Relaxed structures: Im-3m W(111) on I41/amd Mo2N(100)

2 cells of W(111) on 1 of Mo2N(100), with [10-1] along [010]; the film is strained by +2.3% and −4.8% in the plane and +1.3% along its normal. The learned potential PET-MAD placed the film on the substrate, for up to three pairs of terminations. DFT then relaxed up to 6 Å on each side of the interface, with the rest of the substrate held and the rest of the film rigid, and the same atoms of each slab alone.

The interface (24 Mo, 12 N and 26 W atoms), relaxed in r2SCAN+rVV10:
62
Lattice="4.2552 0 0 0 7.9133 0 0 0 38.4" pbc="T T F"
N 2.127 0.152 7.458
N 4.254 5.768 7.457
Mo 2.128 5.973 7.748
Mo 4.254 7.864 7.752
Mo 2.127 2.135 7.856
Mo 0.002 3.792 7.856
Mo 4.251 6.005 9.709
Mo 2.131 7.835 9.706
Mo 0.001 1.75 9.848
N 2.127 2.045 9.842
N 0 3.882 9.841
Mo 2.13 4.178 9.844
Mo 0.003 0.13 11.95
Mo 2.127 2.078 11.944
Mo 0.001 3.855 11.946
Mo 2.127 5.805 11.95
N 4.249 5.954 11.858
N 2.126 7.891 11.857
Mo 4.254 1.842 14.024
Mo 2.127 4.071 14.026
Mo 4.249 6.003 14.006
Mo 2.131 7.821 13.99
N 2.127 1.989 14.09
N 0.001 3.922 14.089
Mo 4.253 0.046 16.044
N 2.124 0.04 16.082
Mo 2.129 5.794 16.096
Mo 2.13 2.112 16.223
Mo 0.008 3.769 16.23
N 4.254 5.835 16.178
Mo 2.127 7.604 18.131
N 2.137 1.846 18.346
N 4.249 4.073 18.29
Mo 4.251 6.222 18.263
Mo 0.008 1.971 18.423
Mo 2.122 3.958 18.389
W 2.14 0.966 20.255
W 0.01 4.566 20.264
W 2.138 6.119 20.851
W 0.013 2.119 21.215
W 0.012 7.402 21.953
W 2.139 3.499 22.053
W 0.012 4.801 22.925
W 2.14 0.796 22.956
W 2.14 6.103 23.825
W 0.012 2.132 23.898
W 2.14 3.464 24.771
W 0.012 7.397 24.753
W 2.14 0.813 25.695
W 0.012 4.77 25.695
W 0.012 2.129 26.623
W 2.14 6.086 26.623
W 2.14 3.446 27.547
W 0.012 7.402 27.547
W 2.14 0.815 28.473
W 0.013 4.772 28.473
W 0.013 2.133 29.441
W 2.14 6.09 29.441
W 2.14 3.443 30.254
W 0.013 7.399 30.254
W 2.139 0.837 30.995
W 0.011 4.794 30.995

The slab of I41/amd Mo2N(100) alone (24 Mo and 12 N atoms), relaxed in r2SCAN+rVV10:
36
Lattice="4.2552 0 0 0 7.9133 0 0 0 25.6" pbc="T T F"
N 2.127 0.152 7.273
N 4.254 5.768 7.272
Mo 2.128 5.973 7.564
Mo 4.254 7.864 7.567
Mo 2.127 2.135 7.672
Mo 0.002 3.792 7.671
Mo 4.251 6.005 9.525
Mo 2.131 7.835 9.522
Mo 0.001 1.75 9.664
N 2.127 2.045 9.658
N 0 3.882 9.656
Mo 2.13 4.178 9.66
N 4.249 5.954 11.673
N 2.126 7.891 11.672
Mo 0.003 0.13 11.766
Mo 2.127 2.078 11.76
Mo 0.001 3.855 11.761
Mo 2.127 5.805 11.765
Mo 0 1.861 13.826
Mo 2.128 4.071 13.825
Mo 4.255 6.019 13.81
Mo 2.128 7.826 13.81
N 2.128 1.987 13.894
N 0.001 3.945 13.894
Mo 0 0.161 15.923
Mo 2.128 5.77 15.923
Mo 2.128 2.059 16.014
Mo 0 3.873 16.014
N 0.001 5.951 15.992
N 2.128 7.894 15.992
Mo 0 1.997 17.994
Mo 2.128 3.934 17.994
Mo 0 6.117 17.985
Mo 2.128 7.728 17.985
N 2.128 1.843 18.249
N 0 4.089 18.249

The strained slab of Im-3m W(111) alone (26 W atoms), relaxed in r2SCAN+rVV10:
26
Lattice="4.2552 0 0 0 7.9133 0 0 0 24" pbc="T T F"
W 2.106 0.769 6.698
W 4.233 4.726 6.698
W 4.233 2.119 7.442
W 2.106 6.076 7.442
W 2.106 3.439 8.215
W 4.233 7.396 8.215
W 2.106 0.793 9.218
W 4.233 4.75 9.218
W 4.233 2.126 10.124
W 2.106 6.083 10.124
W 2.106 3.444 11.064
W 4.233 7.401 11.064
W 2.106 0.807 11.998
W 4.233 4.763 11.998
W 4.233 2.123 12.926
W 2.106 6.08 12.926
W 2.106 3.439 13.85
W 4.233 7.396 13.85
W 2.106 0.809 14.776
W 4.234 4.765 14.776
W 4.234 2.127 15.744
W 2.106 6.084 15.744
W 2.106 3.436 16.557
W 4.234 7.393 16.557
W 2.105 0.831 17.298
W 4.232 4.787 17.298
